Relaxed structures from a DFT study of Bi on S's site in free-standing monolayer 2H-MoS2

They can include metastable forms and reference structures, such as a clean host or a free molecule. Learned potentials proposed many of the starting structures, and made any amorphous part.

A slab (BiMo36S71, charge +2, net moment 1 μB), relaxed in r2SCAN+rVV10:
108
Lattice="19.0338 0 0 -9.5169 16.4837 0 0 0 19" pbc="T T F"
S -0.008 1.822 7.537
S 3.173 1.85 7.582
S 6.339 1.844 7.629
S 9.517 1.839 7.633
S 12.695 1.843 7.632
S 15.862 1.847 7.591
S -1.61 4.587 7.558
S 1.608 4.576 7.57
S 4.764 4.578 7.63
S 7.929 4.578 7.631
S 11.098 4.577 7.628
S 14.262 4.577 7.617
S -3.182 7.332 7.598
S 0.003 7.333 7.597
S 3.182 7.32 7.617
S 6.346 7.32 7.626
S 9.512 7.318 7.624
S 12.681 7.322 7.613
S -4.761 10.07 7.604
S -1.585 10.078 7.6
S 1.594 10.075 7.609
S 4.764 10.068 7.622
S 7.928 10.064 7.618
S 11.099 10.063 7.609
S -6.343 12.809 7.598
S -3.169 12.822 7.603
S 0.006 12.827 7.613
S 3.179 12.823 7.619
S 6.352 12.815 7.619
S 9.512 12.803 7.607
S -7.933 15.544 7.561
S -4.753 15.57 7.606
S -1.583 15.578 7.618
S 1.591 15.577 7.624
S 4.761 15.571 7.624
S 7.939 15.554 7.582
Mo 0.025 0.013 9.103
Mo 3.14 -0.002 9.136
Mo 1.53 2.732 9.085
Mo -1.54 2.767 9.098
Mo -0.011 5.47 9.127
Mo 6.341 0.004 9.174
Mo 9.518 0.003 9.182
Mo 12.697 0.007 9.183
Mo 15.894 0.01 9.153
Mo 4.738 2.749 9.186
Mo 7.926 2.75 9.192
Mo 11.106 2.751 9.191
Mo 14.292 2.756 9.184
Mo -3.174 5.497 9.155
Mo 3.165 5.484 9.176
Mo 6.347 5.496 9.189
Mo 9.515 5.492 9.188
Mo 12.683 5.499 9.179
Mo -1.591 8.243 9.153
Mo 1.589 8.24 9.164
Mo 4.76 8.237 9.182
Mo 7.93 8.238 9.182
Mo 11.101 8.239 9.174
Mo 14.272 8.241 9.164
Mo -3.172 10.989 9.159
Mo 0.002 10.988 9.163
Mo 3.176 10.989 9.174
Mo 6.349 10.986 9.18
Mo 9.518 10.977 9.171
Mo 12.687 10.984 9.162
Mo -4.762 13.732 9.157
Mo -1.588 13.739 9.167
Mo 1.592 13.74 9.175
Mo 4.768 13.736 9.176
Mo 7.943 13.736 9.17
Mo 11.102 13.729 9.151
S 3.089 1.808 10.692
S 6.332 1.826 10.739
S 9.517 1.831 10.746
S 12.703 1.835 10.742
S 15.944 1.829 10.701
S 1.534 4.543 10.69
S -1.568 4.576 10.694
S 4.751 4.579 10.736
S 7.93 4.579 10.749
S 11.105 4.583 10.746
S 14.279 4.592 10.726
S -3.17 7.33 10.714
S -0.005 7.308 10.699
S 3.163 7.324 10.729
S 6.344 7.328 10.744
S 9.519 7.328 10.739
S 12.691 7.332 10.731
S -4.757 10.074 10.718
S -1.587 10.071 10.715
S 1.583 10.071 10.723
S 4.758 10.073 10.735
S 7.934 10.071 10.737
S 11.108 10.071 10.728
S -6.345 12.818 10.714
S -3.176 12.82 10.718
S -0.001 12.818 10.723
S 3.177 12.822 10.732
S 6.354 12.823 10.731
S 9.526 12.811 10.718
S -7.934 15.576 10.696
S -4.781 15.571 10.706
S -1.591 15.565 10.731
S 1.591 15.568 10.737
S 4.782 15.577 10.722
S 7.963 15.609 10.701
Bi -0.017 1.81 11.463

A slab (BiMo36S71, net moment 1 μB), relaxed in r2SCAN+rVV10:
108
Lattice="19.0338 0 0 -9.5169 16.4837 0 0 0 19" pbc="T T F"
S 3.19 1.829 7.614
S 6.353 1.83 7.62
S 9.515 1.83 7.62
S 12.68 1.829 7.618
S 15.846 1.829 7.623
S -1.587 4.586 7.633
S 1.58 4.569 7.642
S 4.756 4.582 7.634
S 7.927 4.582 7.626
S 11.097 4.582 7.621
S 14.269 4.585 7.621
S -3.173 7.33 7.626
S 0.002 7.317 7.64
S 3.172 7.317 7.64
S 6.342 7.329 7.634
S 9.512 7.332 7.628
S 12.685 7.332 7.624
S -4.759 10.075 7.626
S -1.583 10.07 7.628
S 1.59 10.066 7.634
S 4.761 10.072 7.637
S 7.93 10.078 7.635
S 11.099 10.079 7.63
S -6.344 12.819 7.627
S -3.168 12.816 7.623
S 0.004 12.814 7.626
S 3.178 12.817 7.632
S 6.352 12.826 7.639
S 9.515 12.827 7.639
S -7.925 15.563 7.618
S -4.75 15.563 7.62
S -1.581 15.562 7.62
S 1.587 15.562 7.622
S 4.761 15.566 7.632
S 7.936 15.579 7.634
S -0.005 1.841 7.677
Mo 0.03 0.003 9.172
Mo 3.184 0.002 9.178
Mo 12.684 -0.001 9.179
Mo 15.852 0.017 9.19
Mo 1.621 2.714 9.181
Mo 4.771 2.743 9.179
Mo 7.934 2.746 9.178
Mo 11.098 2.748 9.175
Mo 14.258 2.751 9.173
Mo 17.406 2.753 9.193
Mo -0.011 5.489 9.199
Mo 3.172 5.486 9.196
Mo 6.346 5.495 9.187
Mo 9.514 5.497 9.18
Mo 12.682 5.499 9.177
Mo 15.851 5.501 9.18
Mo -4.761 8.245 9.181
Mo -1.587 8.242 9.186
Mo 1.586 8.238 9.193
Mo 4.758 8.24 9.194
Mo 7.929 8.244 9.189
Mo 11.101 8.246 9.183
Mo -6.343 10.99 9.184
Mo -3.17 10.987 9.182
Mo 0.002 10.986 9.185
Mo 3.174 10.987 9.19
Mo 6.346 10.992 9.194
Mo 9.517 10.993 9.191
Mo -7.923 13.738 9.186
Mo -4.753 13.732 9.179
Mo -1.583 13.733 9.179
Mo 1.588 13.734 9.182
Mo 4.759 13.737 9.19
Mo 7.934 13.747 9.196
Mo -3.164 16.481 9.176
Mo 0.001 16.481 9.176
S 3.199 1.812 10.747
S 6.355 1.826 10.735
S 9.517 1.829 10.732
S 12.678 1.832 10.732
S 1.573 4.55 10.746
S 4.765 4.573 10.742
S 7.933 4.576 10.737
S 11.099 4.579 10.733
S 14.263 4.583 10.731
S -3.178 7.329 10.739
S -0.003 7.328 10.747
S 6.346 7.325 10.746
S 9.517 7.326 10.739
S 12.686 7.328 10.736
S -4.757 10.074 10.738
S -1.586 10.073 10.741
S 1.586 10.073 10.746
S 4.759 10.074 10.748
S 7.932 10.075 10.747
S 11.105 10.075 10.742
S -6.337 12.821 10.739
S -3.168 12.819 10.736
S 0.001 12.82 10.738
S 3.171 12.821 10.743
S 6.346 12.827 10.749
S 9.522 12.825 10.745
S -7.909 15.58 10.741
S -4.747 15.564 10.732
S -1.582 15.565 10.733
S 1.584 15.567 10.735
S 4.751 15.57 10.74
S 7.94 15.605 10.74
S 15.828 1.837 10.75
S -1.603 4.584 10.751
S 3.171 7.321 10.75
Bi -0.022 1.862 11.386

A slab (BiMo36S71, charge +1, net moment 2 μB), relaxed in r2SCAN+rVV10:
108
Lattice="19.0338 0 0 -9.5169 16.4837 0 0 0 19" pbc="T T F"
S 0.003 1.831 7.596
S 3.178 1.838 7.59
S 6.343 1.836 7.607
S 9.515 1.834 7.602
S 12.689 1.836 7.596
S 15.859 1.839 7.579
S -1.593 4.58 7.58
S 1.596 4.577 7.587
S 4.762 4.579 7.61
S 7.93 4.579 7.605
S 11.101 4.58 7.599
S 14.273 4.581 7.599
S -3.176 7.324 7.597
S 0.002 7.323 7.6
S 3.178 7.322 7.604
S 6.346 7.324 7.605
S 9.516 7.326 7.602
S 12.687 7.327 7.599
S -4.762 10.073 7.601
S -1.588 10.072 7.596
S 1.589 10.07 7.597
S 4.762 10.07 7.602
S 7.932 10.071 7.603
S 11.102 10.073 7.602
S -6.349 12.819 7.605
S -3.176 12.821 7.6
S -0.001 12.82 7.597
S 3.176 12.819 7.596
S 6.351 12.818 7.6
S 9.519 12.817 7.607
S -7.933 15.561 7.589
S -4.76 15.569 7.607
S -1.588 15.571 7.6
S 1.586 15.57 7.595
S 4.762 15.568 7.597
S 7.938 15.561 7.584
Mo 0.001 0.008 9.128
Mo 15.876 0.008 9.144
Mo -1.58 2.744 9.122
Mo 1.58 2.743 9.13
Mo 0 5.479 9.147
Mo 3.16 0.008 9.155
Mo 6.344 0.003 9.161
Mo 9.518 0.001 9.155
Mo 12.691 0.002 9.151
Mo 4.757 2.749 9.166
Mo 7.93 2.749 9.163
Mo 11.104 2.749 9.156
Mo 14.278 2.749 9.152
Mo 3.173 5.491 9.163
Mo 6.348 5.496 9.165
Mo 9.517 5.494 9.159
Mo 12.686 5.496 9.155
Mo 15.861 5.492 9.153
Mo -1.588 8.239 9.153
Mo 1.589 8.239 9.156
Mo 4.76 8.24 9.162
Mo 7.931 8.241 9.16
Mo 11.103 8.241 9.158
Mo 14.274 8.24 9.156
Mo -3.173 10.988 9.155
Mo 0.001 10.987 9.152
Mo 3.174 10.988 9.155
Mo 6.347 10.989 9.159
Mo 9.517 10.985 9.161
Mo 12.688 10.988 9.16
Mo -7.933 13.737 9.162
Mo -4.761 13.735 9.16
Mo -1.587 13.737 9.154
Mo 1.589 13.737 9.151
Mo 4.762 13.735 9.153
Mo 7.935 13.738 9.159
S 3.151 1.825 10.713
S 6.346 1.831 10.72
S 9.52 1.831 10.714
S 12.691 1.831 10.709
S 15.881 1.826 10.702
S -1.572 4.564 10.703
S 1.568 4.564 10.709
S 4.763 4.582 10.719
S 7.935 4.579 10.719
S 11.104 4.578 10.713
S 14.272 4.58 10.708
S -3.172 7.325 10.71
S -0.001 7.319 10.704
S 3.171 7.326 10.716
S 6.347 7.328 10.719
S 9.518 7.325 10.715
S 12.689 7.326 10.713
S -4.757 10.071 10.713
S -1.585 10.071 10.709
S 1.586 10.073 10.71
S 4.759 10.074 10.714
S 7.931 10.072 10.717
S 11.104 10.07 10.717
S -6.344 12.82 10.717
S -3.171 12.819 10.712
S 0.002 12.82 10.707
S 3.174 12.822 10.708
S 6.345 12.822 10.713
S 9.516 12.816 10.716
S -7.937 15.589 10.71
S -4.763 15.57 10.711
S -1.584 15.567 10.713
S 1.589 15.567 10.708
S 4.765 15.572 10.701
S 7.935 15.591 10.705
Bi -0.003 1.834 11.421

A slab (BiMo36S71, charge +1), relaxed in r2SCAN+rVV10:
108
Lattice="19.0338 0 0 -9.5169 16.4837 0 0 0 19" pbc="T T F"
S -0.019 1.842 7.606
S 3.196 1.842 7.576
S 6.356 1.836 7.611
S 9.515 1.833 7.617
S 12.678 1.832 7.615
S 15.843 1.836 7.608
S -1.6 4.595 7.605
S 1.582 4.553 7.634
S 4.749 4.587 7.645
S 7.919 4.588 7.63
S 11.086 4.585 7.618
S 14.254 4.59 7.606
S -3.179 7.337 7.613
S 0.006 7.319 7.639
S 9.5 7.335 7.634
S 12.674 7.337 7.617
S -4.761 10.075 7.615
S -1.577 10.07 7.622
S 1.6 10.061 7.647
S 11.089 10.078 7.629
S -6.342 12.808 7.609
S -3.16 12.812 7.608
S 0.016 12.812 7.626
S 3.19 12.815 7.648
S 9.504 12.824 7.644
S -7.927 15.542 7.575
S -4.739 15.557 7.596
S -1.572 15.563 7.609
S 1.595 15.562 7.624
S 4.769 15.567 7.641
S 7.951 15.585 7.634
S 3.173 7.301 7.663
S 6.335 7.329 7.652
S 4.766 10.069 7.662
S 7.922 10.079 7.652
S 6.366 12.832 7.663
Mo 0.088 0.034 9.128
Mo 3.173 -0.001 9.138
Mo 1.596 2.654 9.127
Mo 9.521 -0.001 9.173
Mo 12.69 0.006 9.181
Mo 15.863 0.041 9.184
Mo 4.763 2.736 9.174
Mo 7.931 2.747 9.177
Mo 11.096 2.752 9.173
Mo 14.258 2.761 9.164
Mo 17.419 2.768 9.168
Mo -0.036 5.475 9.183
Mo 3.158 5.463 9.216
Mo 6.341 5.492 9.201
Mo 9.509 5.498 9.184
Mo 12.673 5.504 9.17
Mo 15.84 5.504 9.162
Mo -1.591 8.24 9.179
Mo 1.585 8.229 9.206
Mo 4.754 8.233 9.218
Mo 7.925 8.245 9.205
Mo 11.095 8.247 9.183
Mo 14.267 8.246 9.172
Mo -6.345 10.989 9.175
Mo -3.17 10.987 9.171
Mo 0.004 10.984 9.188
Mo 3.177 10.986 9.209
Mo 6.35 10.997 9.218
Mo 9.517 10.993 9.2
Mo -7.918 13.737 9.171
Mo -4.751 13.728 9.159
Mo -1.58 13.733 9.17
Mo 1.593 13.736 9.189
Mo 4.769 13.744 9.207
Mo 7.951 13.764 9.216
Mo -3.161 16.481 9.16
S 3.18 1.789 10.717
S 6.352 1.818 10.727
S 9.517 1.83 10.731
S 12.682 1.842 10.73
S 15.839 1.857 10.737
S 1.515 4.479 10.722
S -1.62 4.591 10.736
S 7.933 4.571 10.745
S 11.098 4.581 10.733
S 14.256 4.591 10.721
S -3.185 7.329 10.728
S -0.015 7.313 10.742
S 9.518 7.325 10.748
S 12.684 7.33 10.732
S -4.757 10.074 10.729
S -1.591 10.071 10.736
S 11.111 10.075 10.744
S -6.329 12.82 10.726
S -3.169 12.82 10.723
S -0.002 12.821 10.737
S 9.538 12.83 10.749
S -7.888 15.579 10.717
S -4.755 15.566 10.704
S -1.584 15.565 10.724
S 1.587 15.573 10.738
S 4.763 15.588 10.743
S 7.984 15.678 10.723
S 4.76 4.556 10.751
S 3.159 7.305 10.768
S 6.346 7.319 10.766
S 1.581 10.069 10.756
S 4.759 10.073 10.771
S 7.938 10.076 10.765
S 3.174 12.827 10.757
S 6.358 12.842 10.768
Bi -0.066 1.869 11.425

A slab (BiMo36S71, charge +1, net moment 2 μB), relaxed in HSE06:
108
Lattice="18.902 0 0 -9.451 16.3696 0 0 0 19" pbc="T T F"
S 0 1.819 7.597
S 3.155 1.828 7.588
S 6.302 1.824 7.607
S 9.451 1.823 7.609
S 12.601 1.824 7.608
S 15.748 1.828 7.589
S -1.585 4.547 7.589
S 1.585 4.547 7.589
S 4.73 4.55 7.611
S 7.877 4.549 7.611
S 11.025 4.549 7.611
S 14.172 4.55 7.612
S -3.155 7.273 7.608
S 0 7.273 7.606
S 3.156 7.273 7.607
S 6.303 7.275 7.61
S 9.451 7.275 7.612
S 12.599 7.275 7.611
S -4.729 10.002 7.609
S -1.577 10.002 7.604
S 1.578 10.002 7.604
S 4.729 10.002 7.609
S 7.877 10.001 7.61
S 11.025 10.001 7.611
S -6.305 12.728 7.607
S -3.152 12.731 7.604
S 0 12.732 7.604
S 3.153 12.731 7.604
S 6.306 12.729 7.607
S 9.451 12.727 7.611
S -7.881 15.452 7.589
S -4.727 15.461 7.606
S -1.575 15.463 7.604
S 1.576 15.463 7.604
S 4.728 15.461 7.606
S 7.882 15.452 7.589
Mo 0.001 0.006 9.121
Mo 3.137 0.008 9.144
Mo 15.766 0.008 9.144
Mo -1.57 2.726 9.121
Mo 1.57 2.725 9.121
Mo 0 5.441 9.144
Mo 6.3 0.003 9.152
Mo 9.451 0.001 9.153
Mo 12.603 0.003 9.152
Mo 4.724 2.73 9.155
Mo 7.875 2.73 9.158
Mo 11.027 2.73 9.159
Mo 14.178 2.73 9.156
Mo -3.151 5.455 9.156
Mo 3.151 5.454 9.155
Mo 6.303 5.458 9.16
Mo 9.451 5.457 9.16
Mo 12.599 5.458 9.161
Mo -1.577 8.182 9.153
Mo 1.578 8.183 9.152
Mo 4.727 8.183 9.158
Mo 7.876 8.185 9.16
Mo 11.026 8.184 9.161
Mo 14.175 8.183 9.159
Mo -3.151 10.912 9.154
Mo 0 10.911 9.151
Mo 3.152 10.913 9.153
Mo 6.303 10.913 9.158
Mo 9.451 10.91 9.16
Mo 12.6 10.912 9.159
Mo -7.878 13.642 9.156
Mo -4.728 13.64 9.152
Mo -1.576 13.642 9.151
Mo 1.577 13.642 9.151
Mo 4.729 13.64 9.152
Mo 7.879 13.642 9.156
S 3.132 1.812 10.696
S 6.3 1.818 10.704
S 9.451 1.817 10.704
S 12.602 1.818 10.704
S 15.77 1.812 10.696
S -1.56 4.536 10.696
S 1.56 4.535 10.696
S 4.729 4.549 10.704
S 7.877 4.547 10.709
S 11.025 4.547 10.709
S 14.174 4.549 10.705
S -3.149 7.275 10.704
S 0 7.269 10.693
S 3.149 7.275 10.704
S 6.301 7.276 10.708
S 9.451 7.275 10.709
S 12.601 7.277 10.709
S -4.724 10.004 10.705
S -1.574 10.003 10.7
S 1.575 10.003 10.7
S 4.725 10.004 10.704
S 7.875 10.003 10.709
S 11.027 10.003 10.709
S -6.3 12.733 10.704
S -3.151 12.733 10.7
S 0 12.732 10.697
S 3.151 12.733 10.7
S 6.3 12.733 10.704
S 9.451 12.728 10.705
S -7.878 15.479 10.696
S -4.731 15.464 10.693
S -1.576 15.46 10.7
S 1.577 15.46 10.7
S 4.732 15.463 10.693
S 7.879 15.48 10.696
Bi 0.001 1.819 11.412

A slab (BiMo36S71, charge +1), relaxed in HSE06:
108
Lattice="18.902 0 0 -9.451 16.3696 0 0 0 19" pbc="T T F"
S -0.019 1.83 7.606
S 3.173 1.832 7.579
S 6.312 1.824 7.613
S 9.448 1.82 7.619
S 12.589 1.819 7.617
S 15.733 1.825 7.611
S 1.57 4.518 7.64
S -1.59 4.562 7.61
S 7.863 4.557 7.634
S 11.008 4.555 7.62
S 14.154 4.56 7.608
S -3.157 7.287 7.616
S 0.007 7.266 7.643
S 9.433 7.285 7.639
S 12.585 7.287 7.619
S -4.728 10.005 7.617
S -1.564 9.999 7.626
S 11.011 10.009 7.632
S -6.298 12.72 7.611
S -3.137 12.722 7.61
S 0.018 12.722 7.63
S 9.437 12.737 7.648
S -7.875 15.434 7.577
S -4.705 15.449 7.595
S -1.56 15.454 7.611
S 1.585 15.454 7.627
S 4.738 15.46 7.644
S 7.898 15.479 7.638
S 4.714 4.556 7.651
S 3.151 7.248 7.669
S 6.29 7.279 7.658
S 1.591 9.99 7.652
S 4.734 9.998 7.668
S 7.867 10.01 7.657
S 3.17 12.726 7.652
S 6.324 12.744 7.668
Mo 0.091 0.037 9.123
Mo 1.586 2.63 9.123
Mo -6.297 16.368 9.129
Mo 9.455 -0.001 9.167
Mo 12.602 0.006 9.175
Mo 15.755 0.041 9.179
Mo 4.731 2.716 9.169
Mo 7.875 2.728 9.171
Mo 11.018 2.733 9.167
Mo 14.158 2.743 9.158
Mo 17.296 2.749 9.165
Mo -0.035 5.434 9.179
Mo 3.135 5.422 9.214
Mo 6.296 5.453 9.198
Mo 9.441 5.461 9.18
Mo 12.584 5.466 9.164
Mo 15.729 5.467 9.157
Mo -1.58 8.182 9.174
Mo 1.574 8.17 9.203
Mo 4.721 8.175 9.216
Mo 7.869 8.188 9.202
Mo 11.018 8.191 9.179
Mo 14.168 8.19 9.166
Mo -6.301 10.913 9.169
Mo -3.147 10.91 9.165
Mo 0.005 10.907 9.183
Mo 3.156 10.91 9.206
Mo 6.307 10.922 9.215
Mo 9.451 10.919 9.196
Mo -7.862 13.642 9.166
Mo -4.717 13.633 9.151
Mo -1.568 13.637 9.163
Mo 1.584 13.641 9.184
Mo 4.738 13.65 9.203
Mo 7.898 13.671 9.212
Mo -3.139 16.366 9.152
S 3.162 1.77 10.703
S 6.309 1.803 10.713
S 9.451 1.817 10.717
S 12.592 1.83 10.716
S 15.724 1.846 10.724
S 1.503 4.444 10.716
S 4.728 4.522 10.741
S 7.878 4.539 10.732
S 11.02 4.55 10.719
S -1.614 4.561 10.724
S 14.155 4.56 10.707
S -3.165 7.279 10.714
S -0.017 7.261 10.729
S 9.453 7.275 10.735
S 12.596 7.28 10.718
S -4.724 10.005 10.715
S -1.58 10.001 10.722
S 1.57 9.999 10.744
S 11.035 10.006 10.73
S -6.284 12.733 10.711
S -3.147 12.732 10.708
S -0.001 12.733 10.724
S 3.153 12.739 10.745
S 9.474 12.742 10.738
S -7.828 15.472 10.702
S -4.721 15.457 10.687
S -1.573 15.457 10.709
S 1.576 15.466 10.724
S 4.731 15.482 10.73
S 7.93 15.573 10.715
S 3.137 7.252 10.757
S 6.302 7.267 10.755
S 4.726 10.003 10.76
S 7.884 10.007 10.754
S 6.315 12.755 10.757
Bi -0.073 1.86 11.423

A slab (BiMo36S71, charge +1), relaxed in HSE06:
108
Lattice="18.902 0 0 -9.451 16.3696 0 0 0 19" pbc="T T F"
S 0.001 1.817 7.598
S 3.153 1.829 7.596
S 6.3 1.825 7.612
S 9.45 1.823 7.612
S 12.601 1.825 7.609
S 15.748 1.828 7.59
S -1.584 4.545 7.589
S 1.585 4.543 7.594
S 4.73 4.549 7.615
S 7.876 4.548 7.613
S 11.025 4.549 7.612
S 14.172 4.549 7.612
S -3.155 7.273 7.607
S 0 7.274 7.603
S 3.156 7.272 7.608
S 6.303 7.274 7.612
S 9.451 7.274 7.613
S 12.599 7.275 7.611
S -4.728 10.002 7.609
S -1.577 10.003 7.603
S 1.577 10.003 7.603
S 4.729 10.001 7.609
S 7.877 10 7.61
S 11.025 10.001 7.611
S -6.304 12.728 7.608
S -3.153 12.732 7.605
S 0 12.733 7.604
S 3.153 12.731 7.604
S 6.304 12.727 7.606
S 9.452 12.726 7.611
S 7.88 15.45 7.585
S -7.879 15.451 7.587
S -4.727 15.462 7.609
S -1.576 15.463 7.607
S 1.575 15.463 7.605
S 4.728 15.461 7.607
Mo 0 -0.001 9.116
Mo 3.138 0.01 9.147
Mo 15.766 0.01 9.144
Mo -1.566 2.724 9.123
Mo 1.562 2.723 9.13
Mo 0.001 5.443 9.143
Mo 6.3 0.003 9.156
Mo 9.451 0.001 9.156
Mo 12.602 0.003 9.153
Mo 4.723 2.731 9.161
Mo 7.875 2.73 9.162
Mo 11.027 2.73 9.16
Mo 14.179 2.73 9.157
Mo -3.151 5.454 9.156
Mo 3.151 5.454 9.159
Mo 6.303 5.458 9.163
Mo 9.451 5.457 9.162
Mo 12.599 5.458 9.161
Mo -1.577 8.183 9.151
Mo 1.577 8.183 9.152
Mo 4.727 8.183 9.159
Mo 7.876 8.184 9.161
Mo 11.026 8.184 9.161
Mo 14.175 8.183 9.158
Mo -3.151 10.912 9.154
Mo 0 10.912 9.151
Mo 3.152 10.913 9.153
Mo 6.303 10.912 9.158
Mo 9.451 10.909 9.16
Mo 12.6 10.912 9.159
Mo -7.877 13.641 9.156
Mo -4.729 13.64 9.155
Mo -1.577 13.642 9.153
Mo 1.577 13.642 9.152
Mo 4.729 13.64 9.152
Mo 7.878 13.641 9.154
S 3.131 1.811 10.701
S 6.3 1.818 10.708
S 9.452 1.818 10.707
S 12.603 1.818 10.705
S 15.771 1.812 10.697
S -1.558 4.536 10.695
S 1.557 4.538 10.698
S 7.877 4.548 10.712
S 11.026 4.547 10.71
S 14.174 4.549 10.705
S 4.728 4.55 10.709
S -3.148 7.275 10.703
S 0 7.27 10.693
S 3.148 7.276 10.705
S 6.301 7.277 10.71
S 9.451 7.276 10.71
S 12.601 7.277 10.709
S -4.724 10.004 10.705
S -1.574 10.002 10.7
S 1.575 10.003 10.7
S 4.725 10.004 10.704
S 7.875 10.003 10.709
S 11.027 10.002 10.709
S -6.301 12.732 10.705
S -3.151 12.732 10.701
S 0.001 12.731 10.698
S 3.151 12.733 10.7
S 6.301 12.733 10.704
S 9.451 12.728 10.704
S -7.881 15.48 10.695
S -4.732 15.463 10.696
S -1.576 15.46 10.703
S 1.577 15.46 10.701
S 4.733 15.464 10.693
S 7.881 15.479 10.694
Bi 0.003 1.83 11.415

A slab (BiMo36S71, net moment 1 μB), relaxed in HSE06:
108
Lattice="18.902 0 0 -9.451 16.3696 0 0 0 19" pbc="T T F"
S 3.166 1.818 7.62
S 6.309 1.819 7.621
S 9.45 1.818 7.622
S 12.593 1.817 7.624
S 15.737 1.817 7.633
S -1.577 4.553 7.643
S 4.721 4.552 7.64
S 7.872 4.552 7.629
S 11.02 4.551 7.625
S 14.169 4.554 7.628
S -3.151 7.279 7.632
S 0.002 7.264 7.649
S 3.149 7.266 7.649
S 6.296 7.279 7.641
S 9.445 7.282 7.633
S 12.596 7.282 7.629
S -4.726 10.005 7.63
S -1.571 9.999 7.633
S 1.58 9.996 7.642
S 4.728 10.003 7.646
S 7.873 10.009 7.642
S 11.021 10.009 7.634
S -6.3 12.729 7.628
S -3.145 12.726 7.625
S 0.006 12.725 7.63
S 3.157 12.728 7.639
S 6.308 12.738 7.647
S 9.447 12.739 7.644
S -7.871 15.455 7.621
S -4.717 15.455 7.621
S -1.568 15.454 7.621
S 1.578 15.454 7.627
S 4.73 15.46 7.64
S 7.881 15.471 7.642
S -0.007 1.827 7.683
S 1.569 4.535 7.651
Mo 0.032 0 9.169
Mo 3.164 0 9.171
Mo 12.596 0 9.177
Mo 15.743 0.017 9.191
Mo 1.609 2.694 9.181
Mo 4.739 2.723 9.174
Mo 7.879 2.728 9.172
Mo 11.02 2.729 9.171
Mo 14.158 2.733 9.173
Mo 17.285 2.736 9.197
Mo -0.012 5.449 9.2
Mo 3.149 5.448 9.195
Mo 6.301 5.457 9.184
Mo 9.447 5.459 9.176
Mo 12.592 5.462 9.174
Mo 15.74 5.464 9.179
Mo -4.729 8.188 9.178
Mo -1.577 8.185 9.185
Mo 1.575 8.18 9.194
Mo 4.724 8.183 9.194
Mo 7.874 8.188 9.187
Mo 11.023 8.189 9.179
Mo -6.3 10.914 9.179
Mo -3.148 10.911 9.177
Mo 0.002 10.91 9.183
Mo 3.151 10.912 9.19
Mo 6.302 10.917 9.194
Mo 9.451 10.917 9.188
Mo -7.867 13.642 9.18
Mo -4.719 13.637 9.171
Mo -1.571 13.638 9.172
Mo 1.577 13.639 9.18
Mo 4.727 13.643 9.189
Mo 7.879 13.652 9.195
Mo -3.141 16.366 9.167
Mo 0.002 16.367 9.171
S 3.181 1.797 10.734
S 6.312 1.812 10.72
S 9.45 1.817 10.719
S 12.588 1.821 10.722
S 15.713 1.825 10.743
S 1.563 4.519 10.74
S 4.733 4.539 10.731
S 7.878 4.544 10.725
S 11.021 4.548 10.721
S -1.597 4.557 10.745
S 14.161 4.552 10.721
S -3.158 7.28 10.729
S -0.005 7.277 10.738
S 3.149 7.27 10.742
S 6.303 7.273 10.736
S 9.451 7.276 10.728
S 12.597 7.278 10.724
S -4.725 10.006 10.725
S -1.577 10.005 10.729
S 1.574 10.004 10.736
S 4.725 10.004 10.74
S 7.878 10.006 10.737
S 11.029 10.006 10.729
S -6.291 12.732 10.725
S -3.146 12.731 10.721
S 0 12.732 10.726
S 3.148 12.734 10.734
S 6.302 12.739 10.74
S 9.459 12.736 10.734
S -7.849 15.467 10.729
S -4.712 15.455 10.716
S -1.571 15.458 10.718
S 1.572 15.46 10.724
S 4.717 15.464 10.731
S 7.886 15.496 10.733
Bi -0.024 1.849 11.38
